Relaxed surfaces of ScYSb2 (R-3m)

Miller indices refer to the conventional cell with roughly a = 4.2 Å, c = 20.8 Å. A slab's termination, or an adsorbate's site, needn't be the most stable one. Unless it was free, the lattice is the bulk crystal's, which may come from another functional.

A (10-14) slab (10 Sb, 5 Sc and 5 Y atoms), relaxed in r2SCAN+rVV10:
20
Lattice="4.2609 0 0 0 8.5125 0 0 0 27.4663" pbc="T T F"
Sb 0 4.345 7.551
Sb 0 8.417 7.639
Y 2.13 2.122 7.791
Sc 2.13 6.38 7.858
Sc 0 0 10.678
Y 0 4.253 10.705
Sb 2.13 6.47 10.697
Sb 2.13 2.04 10.79
Sb 0 0.091 13.664
Sc 2.13 2.133 13.733
Y 2.13 6.389 13.733
Sb 0 4.175 13.802
Sb 2.13 2.225 16.677
Y 0 0.013 16.761
Sc 0 4.266 16.789
Sb 2.13 6.308 16.769
Sc 2.13 6.398 19.608
Y 2.13 2.143 19.675
Sb 0 4.361 19.827
Sb 0 8.433 19.915
